Relaxed structures from a DFT study of monolayer InSe on a polar monolayer of α-In2Se3-type Al2Te3; 1×1 on 1×1 cells, the polar layer strained to fit

They can include metastable forms, forms that only their symmetry keeps from distorting, and reference structures, such as a clean host or a free molecule. Many lattices were held, and may come from another functional.

A free-standing sheet (2 In and 2 Se atoms), relaxed in r2SCAN+rVV10 with the lattice free:
4
Lattice="3.4685 -2.0026 0 3.4685 2.0026 0 0 0 20" pbc="T T F"
Se 0 0 7.326
In 2.312 0 8.606
In 2.312 0 11.394
Se 0 0 12.674

A free-standing sheet (2 Al and 3 Te atoms), relaxed in r2SCAN+rVV10 with the lattice free:
5
Lattice="3.5375 -2.0424 0 3.5375 2.0424 0 0 0 21" pbc="T T F"
Te 0 0 7.075
Al 2.358 0 8.321
Te 2.358 0 10.862
Al 4.717 0 12.559
Te 0 0 13.927

A free-standing sheet (2 Al and 3 Te atoms), relaxed in r2SCAN+rVV10:
5
Lattice="3.4685 -2.0026 0 3.4685 2.0026 0 0 0 21" pbc="T T F"
Te 0 0 7.036
Al 2.312 0 8.319
Te 2.312 0 10.857
Al 4.625 0 12.566
Te 0 0 13.96

A free-standing sheet (2 In and 2 Se atoms), relaxed in rev-vdW-DF2 with the lattice free:
4
Lattice="3.4942 -2.0174 0 3.4942 2.0174 0 0 0 20" pbc="T T F"
Se 0 0 7.3
In 2.329 0 8.599
In 2.329 0 11.401
Se 0 0 12.7

A free-standing sheet (2 Al and 3 Te atoms), relaxed in rev-vdW-DF2 with the lattice free:
5
Lattice="3.5458 -2.0472 0 3.5458 2.0472 0 0 0 21" pbc="T T F"
Te 0 0 7.041
Al 2.364 0 8.309
Te 2.364 0 10.872
Al 4.728 0 12.565
Te 0 0 13.951

A free-standing sheet (2 Al and 3 Te atoms), relaxed in rev-vdW-DF2:
5
Lattice="3.4942 -2.0174 0 3.4942 2.0174 0 0 0 21" pbc="T T F"
Te 0 0 7.016
Al 2.329 0 8.313
Te 2.329 0 10.872
Al 4.659 0 12.576
Te 0 0 13.981

A free-standing sheet (2 Al, 2 In, 2 Se and 3 Te atoms), loosely relaxed in rev-vdW-DF2:
9
Lattice="3.4942 -2.0174 0 3.4942 2.0174 0 0 0 30" pbc="T T F"
Te 4.659 0 6.855
Al 0 0 8.151
Te 0 0 10.711
Al 2.329 0 12.415
Te 4.659 0 13.823
Se 4.659 0 17.745
In 0 0 19.048
In 0 0 21.85
Se 4.659 0 23.15

A free-standing sheet (2 Al, 2 In, 2 Se and 3 Te atoms), loosely relaxed in rev-vdW-DF2:
9
Lattice="3.4942 -2.0174 0 3.4942 2.0174 0 0 0 30" pbc="T T F"
Te 4.659 0 7.203
Al 0 0 8.5
Te 0 0 11.061
Al 2.329 0 12.762
Te 4.659 0 14.171
Se 2.329 0 17.404
In 4.659 0 18.71
In 4.659 0 21.514
Se 2.329 0 22.812

A free-standing sheet (2 Al, 2 In, 2 Se and 3 Te atoms), loosely relaxed in rev-vdW-DF2:
9
Lattice="3.4942 -2.0174 0 3.4942 2.0174 0 0 0 30" pbc="T T F"
Te 4.659 0 7.218
Al 0 0 8.514
Te 0 0 11.077
Al 2.329 0 12.777
Te 4.659 0 14.187
Se 2.329 0 17.384
In 0 0 18.69
In 0 0 21.495
Se 2.329 0 22.794

A free-standing sheet (2 Al, 2 In, 2 Se and 3 Te atoms), loosely relaxed in rev-vdW-DF2:
9
Lattice="3.4942 -2.0174 0 3.4942 2.0174 0 0 0 30" pbc="T T F"
Te 4.659 0 7.215
Al 0 0 8.511
Te 0 0 11.072
Al 2.329 0 12.775
Te 4.659 0 14.182
Se 0 0 17.387
In 4.659 0 18.695
In 4.659 0 21.499
Se 0 0 22.798

A free-standing sheet (2 Al, 2 In, 2 Se and 3 Te atoms), loosely relaxed in rev-vdW-DF2:
9
Lattice="3.4942 -2.0174 0 3.4942 2.0174 0 0 0 30" pbc="T T F"
Te 4.659 0 6.856
Al 0 0 8.152
Te 0 0 10.712
Al 2.329 0 12.416
Te 4.659 0 13.825
Se 4.659 0 17.743
In 2.329 0 19.046
In 2.329 0 21.849
Se 4.659 0 23.148

A free-standing sheet (2 Al, 2 In, 2 Se and 3 Te atoms), relaxed in r2SCAN+rVV10:
9
Lattice="3.4685 -2.0026 0 3.4685 2.0026 0 0 0 30" pbc="T T F"
Te 4.625 0 7.214
Al 0 0 8.497
Te 0 0 11.035
Al 2.312 0 12.743
Te 4.625 0 14.139
Se 0 0 17.459
In 2.312 0 18.74
In 2.312 0 21.528
Se 0 0 22.808

A free-standing sheet (2 Al, 2 In, 2 Se and 3 Te atoms), loosely relaxed in rev-vdW-DF2:
9
Lattice="3.4942 -2.0174 0 3.4942 2.0174 0 0 0 30" pbc="T T F"
Te 2.329 0 7.198
Al 0 0 8.609
Te 4.659 0 10.31
Al 4.659 0 12.874
Te 2.329 0 14.171
Se 4.659 0 17.404
In 0 0 18.711
In 0 0 21.517
Se 4.659 0 22.812

A free-standing sheet (2 Al, 2 In, 2 Se and 3 Te atoms), loosely relaxed in rev-vdW-DF2:
9
Lattice="3.4942 -2.0174 0 3.4942 2.0174 0 0 0 30" pbc="T T F"
Te 2.329 0 6.826
Al 0 0 8.237
Te 4.659 0 9.938
Al 4.659 0 12.502
Te 2.329 0 13.798
Se 2.329 0 17.774
In 4.659 0 19.079
In 4.659 0 21.883
Se 2.329 0 23.18

A free-standing sheet (2 Al, 2 In, 2 Se and 3 Te atoms), loosely relaxed in rev-vdW-DF2:
9
Lattice="3.4942 -2.0174 0 3.4942 2.0174 0 0 0 30" pbc="T T F"
Te 2.329 0 7.19
Al 0 0 8.6
Te 4.659 0 10.301
Al 4.659 0 12.866
Te 2.329 0 14.16
Se 0 0 17.415
In 2.329 0 18.722
In 2.329 0 21.528
Se 0 0 22.824

A free-standing sheet (2 Al, 2 In, 2 Se and 3 Te atoms), loosely relaxed in rev-vdW-DF2:
9
Lattice="3.4942 -2.0174 0 3.4942 2.0174 0 0 0 30" pbc="T T F"
Te 2.329 0 6.827
Al 0 0 8.237
Te 4.659 0 9.939
Al 4.659 0 12.503
Te 2.329 0 13.799
Se 2.329 0 17.773
In 0 0 19.079
In 0 0 21.883
Se 2.329 0 23.179

A free-standing sheet (2 Al, 2 In, 2 Se and 3 Te atoms), loosely relaxed in rev-vdW-DF2:
9
Lattice="3.4942 -2.0174 0 3.4942 2.0174 0 0 0 30" pbc="T T F"
Te 2.329 0 7.172
Al 0 0 8.582
Te 4.659 0 10.283
Al 4.659 0 12.848
Te 2.329 0 14.143
Se 4.659 0 17.438
In 2.329 0 18.744
In 2.329 0 21.55
Se 4.659 0 22.846

A free-standing sheet (2 Al, 2 In, 2 Se and 3 Te atoms), relaxed in r2SCAN+rVV10:
9
Lattice="3.4685 -2.0026 0 3.4685 2.0026 0 0 0 30" pbc="T T F"
Te 2.312 0 7.2
Al 0 0 8.595
Te 4.625 0 10.303
Al 4.625 0 12.841
Te 2.312 0 14.124
Se 0 0 17.476
In 4.625 0 18.757
In 4.625 0 21.546
Se 0 0 22.826

A free-standing sheet (2 Al, 2 In, 2 Se and 3 Te atoms), relaxed in rev-vdW-DF2:
9
Lattice="3.4942 -2.0174 0 3.4942 2.0174 0 0 0 30" pbc="T T F"
Te 4.659 0 7.234
Al 0 0 8.531
Te 0 0 11.092
Al 2.329 0 12.796
Te 4.659 0 14.203
Se 0 0 17.364
In 2.329 0 18.669
In 2.329 0 21.474
Se 0 0 22.773

A free-standing sheet (2 Al, 2 In, 2 Se and 3 Te atoms), relaxed in rev-vdW-DF2:
9
Lattice="3.4942 -2.0174 0 3.4942 2.0174 0 0 0 30" pbc="T T F"
Te 2.329 0 7.207
Al 0 0 8.617
Te 4.659 0 10.318
Al 4.659 0 12.882
Te 2.329 0 14.177
Se 0 0 17.395
In 4.659 0 18.7
In 4.659 0 21.506
Se 0 0 22.803

A free-standing sheet (2 In and 2 Se atoms), relaxed in optB86b-vdW with the lattice free:
4
Lattice="3.4831 -2.011 0 3.4831 2.011 0 0 0 20" pbc="T T F"
Se 0 0 7.297
In 2.322 0 8.602
In 2.322 0 11.398
Se 0 0 12.703

A free-standing sheet (2 Al and 3 Te atoms), relaxed in optB86b-vdW with the lattice free:
5
Lattice="3.5416 -2.0448 0 3.5416 2.0448 0 0 0 21" pbc="T T F"
Te 0 0 7.041
Al 2.361 0 8.311
Te 2.361 0 10.872
Al 4.722 0 12.564
Te 0 0 13.95

A free-standing sheet (2 Al and 3 Te atoms), relaxed in optB86b-vdW:
5
Lattice="3.4831 -2.011 0 3.4831 2.011 0 0 0 21" pbc="T T F"
Te 0 0 7.012
Al 2.322 0 8.314
Te 2.322 0 10.872
Al 4.644 0 12.576
Te 0 0 13.985

A free-standing sheet (2 Al, 2 In, 2 Se and 3 Te atoms), relaxed in optB86b-vdW:
9
Lattice="3.4831 -2.011 0 3.4831 2.011 0 0 0 30" pbc="T T F"
Te 4.644 0 7.223
Al 0 0 8.525
Te 0 0 11.084
Al 2.322 0 12.788
Te 4.644 0 14.199
Se 0 0 17.372
In 2.322 0 18.681
In 2.322 0 21.48
Se 0 0 22.785

A free-standing sheet (2 Al, 2 In, 2 Se and 3 Te atoms), relaxed in optB86b-vdW:
9
Lattice="3.4831 -2.011 0 3.4831 2.011 0 0 0 30" pbc="T T F"
Te 2.322 0 7.198
Al 0 0 8.611
Te 4.644 0 10.312
Al 4.644 0 12.875
Te 2.322 0 14.176
Se 0 0 17.4
In 4.644 0 18.71
In 4.644 0 21.509
Se 0 0 22.812
